Relaxed structures: Fd-3m Y2Ti2O7(110) on Cc Cu2GeS3(010)

1 cell of Y2Ti2O7(110) on 2 of Cu2GeS3(010), with [1-10] along [101]; the film is strained by +4.4% and +3.5% in the plane and −2.5% along its normal. The learned potential PET-MAD placed the film on the substrate, for up to three pairs of terminations. DFT then relaxed up to 6 Å on each side of the interface, with the rest of the substrate held and the rest of the film rigid, and the same atoms of each slab alone.

The interface (32 Cu, 16 Ge, 84 O, 48 S, 24 Ti and 24 Y atoms), relaxed in r2SCAN+rVV10:
228
Lattice="-4.3048 6.0674 0 -8.4963 -6.0674 0 0 0 57.6" pbc="T T F"
S -10.55 -0.777 6.933
S -4.15 -0.777 6.933
S -8.415 -3.732 7.026
S -6.32 2.336 7.026
Ge -10.279 -2.809 7.614
Ge -8.184 3.259 7.614
Cu -12.375 0.239 7.72
Cu -5.974 0.239 7.72
Cu -9.631 -0.06 8.924
Cu -3.231 -0.06 8.924
Cu -7.413 -3.082 9.004
S -9.548 2.242 8.981
S -3.148 2.242 8.981
Cu -5.318 2.985 9.004
S -7.436 -0.78 9.074
S -5.34 5.287 9.074
S -8.486 -3.848 10.9
Cu -10.644 -3.025 10.884
Cu -4.243 -3.025 10.884
S -10.6 -0.742 10.883
S -4.199 -0.742 10.883
Ge -6.319 -0.128 10.853
S -6.39 2.219 10.9
Ge -4.224 5.94 10.853
Ge -7.357 -3.15 12.805
S -7.449 -0.81 12.75
Cu -9.601 -0.001 12.779
Cu -3.2 -0.001 12.779
S -9.55 2.277 12.772
S -3.15 2.277 12.772
Ge -5.261 2.917 12.805
S -5.353 5.258 12.75
S -8.473 -3.805 14.591
Cu -10.616 -3.036 14.645
Cu -12.768 -0.002 14.599
Cu -6.367 -0.002 14.599
S -6.377 2.263 14.591
Cu -8.52 3.032 14.645
S -10.626 -0.771 14.653
S -4.225 -0.771 14.653
Ge -9.51 -0.117 16.439
Ge -3.109 -0.117 16.439
Cu -7.448 -3.034 16.465
S -7.398 -0.757 16.472
S -9.601 2.224 16.494
S -3.2 2.224 16.494
Cu -5.352 3.033 16.465
S -5.302 5.311 16.472
S -10.649 -0.81 18.335
S -4.248 -0.81 18.335
S -8.446 -3.791 18.357
Ge -10.557 -3.15 18.39
Cu -6.4 -0.001 18.364
Cu 0 -0.001 18.364
S -6.35 2.277 18.357
Ge -8.462 2.917 18.39
Cu -7.415 -3.036 20.23
S -7.425 -0.771 20.238
Cu -9.568 -0.002 20.184
Cu -3.167 -0.002 20.184
S -9.578 2.263 20.176
S -3.177 2.263 20.176
Cu -5.32 3.032 20.23
S -5.329 5.297 20.238
Cu -4.248 -3.034 22.05
Ge -12.71 -0.117 22.024
Ge -6.309 -0.117 22.024
Cu -2.152 3.033 22.05
S -8.496 -3.843 22.079
S -10.598 -0.757 22.057
S -4.197 -0.757 22.057
S -6.401 2.224 22.079
S -7.456 -0.799 23.919
Cu -3.196 0.031 23.944
S -9.526 2.279 23.944
S -3.154 2.286 23.923
S -5.351 5.282 23.919
Ge -7.325 -3.131 23.98
Cu -9.614 0.012 23.988
Ge -5.289 2.92 24
Cu -10.547 -2.967 25.71
Cu -12.684 0.07 25.726
S -8.434 -3.75 25.779
S -4.242 -0.745 25.78
Cu -6.371 -0.028 25.845
S -6.463 2.236 25.751
Cu -4.297 -2.992 25.916
S -10.577 -0.723 25.89
Cu -4.962 3.185 27.121
S -1.133 -0.749 27.419
S -3.03 2.239 27.543
Cu -7.349 -2.945 27.65
S -7.38 -0.668 27.747
Ge -9.47 0.058 27.726
Ge -3.353 -0.088 27.802
S -9.553 2.28 27.801
O -10.279 -0.574 29.195
O -8.419 -3.522 29.292
Ti -10.198 -3.287 29.656
Y -12.601 -0.259 29.708
O -1.91 1.041 30.087
O -3.639 3.617 30.127
Y -7.208 -3.017 31.347
O -9.756 -2.515 31.314
O -9.187 2.375 31.258
O -5.529 4.955 31.317
O -7.328 -0.84 31.414
Y -9.335 0.034 31.391
O -11.552 0.735 31.381
O -4.373 1.225 31.448
Ti -4.762 3.138 31.507
Ti -2.78 0.116 31.562
O -3.845 -1.111 32.489
O -6.369 2.541 32.567
Y -5.936 0.121 32.723
Ti -8.373 2.913 32.794
O -1.942 0.96 32.904
O -3.813 3.644 32.955
Ti -10.188 -2.834 33.158
Y -12.486 0.066 33.181
O -8.41 -3.412 33.352
O -5.888 -2.6 33.378
O -10.116 -1.004 33.389
O -8.469 1.073 33.382
O -5.044 0.838 34.739
Ti -7.022 -3.072 34.811
O -11.137 1.063 34.804
O -2.37 2.574 34.788
Y -5.403 3.093 34.759
O -7.652 3.469 34.762
O -7.567 -1.033 34.869
Ti -9.096 -0.015 34.877
Y -2.892 0.21 34.936
O -5.181 5.316 34.886
O -8.405 -3.456 36.222
O -5.883 -2.509 36.214
O -10.141 -0.989 36.215
O -8.409 1.08 36.233
Ti -10.273 -3.053 36.538
Y -12.407 -0.005 36.515
Y -6.079 0.027 36.527
Ti -8.167 3.137 36.573
O -2.041 1.105 36.843
O -6.317 2.638 36.845
O -3.777 3.542 36.844
O -3.73 -1.009 36.853
Y -7.104 -2.991 38.26
O -9.704 -2.513 38.262
O -7.176 -0.748 38.275
Ti -2.742 -0.023 38.329
Y -9.268 0.064 38.287
O -11.377 0.83 38.274
O -4.683 1.08 38.26
O -8.913 2.613 38.261
Ti -4.935 2.96 38.264
O -5.406 5.123 38.263
O -3.74 -0.989 39.689
O -2.008 1.08 39.708
O -6.31 2.611 39.697
O -3.787 3.558 39.688
Ti -10.263 -2.931 40.047
Y -12.48 0.027 40.001
Y -6.006 -0.005 39.989
Ti -8.177 3.014 40.012
O -8.413 -3.43 40.319
O -5.873 -2.525 40.318
O -10.131 -1.009 40.328
O -8.442 1.105 40.317
Ti -7.031 -3.107 41.738
O -7.502 -0.945 41.737
O -4.977 0.83 41.748
O -11.084 1.08 41.735
O -2.513 2.613 41.735
Y -5.009 3.076 41.734
O -7.608 3.554 41.737
O -5.08 5.319 41.749
Ti -9.143 -0.023 41.803
Y -2.867 0.064 41.761
O -8.405 -3.456 43.171
O -5.883 -2.509 43.163
O -10.141 -0.989 43.163
O -8.409 1.08 43.182
Ti -10.273 -3.053 43.486
Y -12.407 -0.005 43.464
Y -6.079 0.027 43.475
Ti -8.167 3.137 43.522
O -3.73 -1.009 43.802
O -2.041 1.105 43.791
O -6.317 2.638 43.793
O -3.777 3.542 43.792
Y -7.018 -3.05 45.081
O -7.233 -0.83 45.158
Ti -2.677 -0.004 45.228
O -4.751 1.067 45.201
O -8.961 2.694 45.194
Ti -4.916 2.979 45.191
O -5.472 5.058 45.153
O -9.736 -2.571 45.279
Y -9.412 -0.315 45.277
O -11.421 0.771 45.314
O -3.747 -0.993 46.611
O -6.355 2.645 46.6
O -3.816 3.473 46.647
O -2.056 1.085 46.662
Y -6.139 0.094 46.834
Ti -8.145 3.189 46.776
O -8.378 1.043 47.109
O -5.908 -2.454 47.17
Ti -10.488 -3.07 47.314
Y -12.431 0.209 47.324
O -10.204 -1.086 47.522
O -8.575 -3.528 47.702
Ti -6.942 -2.97 48.573
Ti -9.124 0.27 48.566
O -10.817 1.222 48.591
Y -5.173 3.071 48.645
O -7.669 3.512 48.592
O -7.593 -1.012 48.667
Y -2.999 -0.006 48.657
O -5.211 0.733 48.675
O -5.272 5.249 48.656
O -2.852 2.403 48.809
O -6.049 -2.548 50.137
O -8.409 1.099 50.067
Y -6.216 -0.288 50.255
Ti -8.067 3.191 50.307
O -4.006 -0.99 50.581
O -6.385 2.741 50.669

The strained slab of Fd-3m Y2Ti2O7(110) alone (84 O, 24 Ti and 24 Y atoms), relaxed in r2SCAN+rVV10:
132
Lattice="-4.3048 6.0674 0 -8.4963 -6.0674 0 0 0 34.56" pbc="T T F"
O -8.48 -3.326 6.618
O -10.401 -1.031 6.726
Ti -10.166 -2.89 6.989
Y -4.111 5.716 7.042
O -1.983 1.035 7.229
O -3.911 3.469 7.211
O -9.242 2.349 8.482
Y -7.308 -3.031 8.615
O -11.603 0.711 8.608
O -9.751 -2.597 8.71
O -7.362 -0.845 8.658
Y -9.376 0.01 8.684
Ti -2.717 0.215 8.713
O -5.451 5.015 8.656
O -4.402 1.191 8.751
Ti -4.82 3.054 8.778
O -3.835 -1.169 9.595
O -6.41 2.556 9.793
Y -5.876 -0.062 10.002
Ti -8.402 2.954 9.99
O -1.956 1.006 10.161
O -3.812 3.584 10.191
Y -12.54 0.064 10.441
Ti -10.23 -2.868 10.523
O -5.902 -2.526 10.621
O -8.421 -3.431 10.68
O -10.161 -1.014 10.685
O -8.552 1.107 10.658
O -5.048 0.808 11.993
Y -5.421 3.073 12.006
O -7.65 3.515 12.026
Ti -7.022 -3.073 12.085
O -7.565 -1.014 12.125
Ti -9.099 0.012 12.13
O -11.136 1.08 12.084
O -2.441 2.544 12.099
Y -2.898 0.176 12.213
O -5.177 5.303 12.153
O -8.407 -3.45 13.5
O -5.884 -2.503 13.492
O -10.142 -0.983 13.492
O -8.41 1.086 13.511
Ti -10.274 -3.047 13.815
Y -12.408 0.001 13.793
Y -6.08 0.033 13.804
Ti -8.169 3.143 13.851
O -3.731 -1.003 14.131
O -2.042 1.111 14.12
O -6.318 2.644 14.122
O -3.778 3.548 14.121
Y -7.106 -2.985 15.537
O -9.705 -2.507 15.54
O -4.685 1.086 15.538
O -8.915 2.619 15.538
Ti -4.936 2.966 15.542
O -5.408 5.129 15.54
O -7.177 -0.742 15.552
Ti -2.744 -0.017 15.606
Y -9.269 0.07 15.564
O -11.379 0.837 15.551
O -3.741 -0.983 16.966
O -2.009 1.086 16.985
O -6.311 2.617 16.974
O -3.788 3.564 16.966
Ti -10.264 -2.925 17.325
Y -12.481 0.033 17.278
Y -6.008 0.001 17.267
Ti -8.178 3.02 17.29
O -8.414 -3.424 17.597
O -5.874 -2.519 17.595
O -10.132 -1.003 17.605
O -8.443 1.111 17.594
Ti -7.032 -3.101 19.016
O -7.503 -0.939 19.015
Y -2.869 0.07 19.038
O -4.978 0.837 19.026
O -11.085 1.086 19.012
O -2.514 2.619 19.012
Y -5.01 3.082 19.012
O -7.61 3.561 19.014
O -5.082 5.326 19.027
Ti -9.144 -0.017 19.08
O -8.407 -3.45 20.448
O -5.884 -2.503 20.44
O -10.142 -0.983 20.441
O -8.41 1.086 20.459
Y -12.408 0.001 20.741
Ti -10.274 -3.047 20.764
Y -6.08 0.033 20.753
Ti -8.169 3.143 20.799
O -3.731 -1.003 21.079
O -2.042 1.111 21.069
O -6.318 2.644 21.071
O -3.778 3.548 21.07
Y -7.019 -3.044 22.359
O -7.235 -0.824 22.436
O -5.473 5.064 22.431
Ti -2.679 0.002 22.506
O -4.752 1.073 22.479
O -8.962 2.7 22.472
Ti -4.917 2.985 22.469
O -9.738 -2.565 22.556
Y -9.414 -0.309 22.555
O -11.423 0.777 22.591
O -3.748 -0.987 23.889
O -2.058 1.091 23.94
O -6.356 2.651 23.877
O -3.818 3.479 23.925
Y -6.14 0.1 24.112
Ti -8.146 3.195 24.053
O -5.909 -2.448 24.448
O -8.379 1.049 24.386
Ti -10.489 -3.064 24.591
Y -12.432 0.215 24.602
O -10.205 -1.08 24.799
O -8.577 -3.522 24.98
Ti -9.125 0.276 25.843
Ti -6.943 -2.964 25.851
O -7.595 -1.006 25.945
Y -3.001 0 25.934
O -10.818 1.228 25.868
Y -5.174 3.077 25.922
O -7.671 3.518 25.87
O -5.273 5.255 25.934
O -5.213 0.739 25.953
O -2.853 2.409 26.086
O -8.41 1.105 27.344
O -6.05 -2.542 27.415
Y -6.218 -0.282 27.532
Ti -8.069 3.197 27.584
O -4.007 -0.984 27.859
O -6.386 2.747 27.947
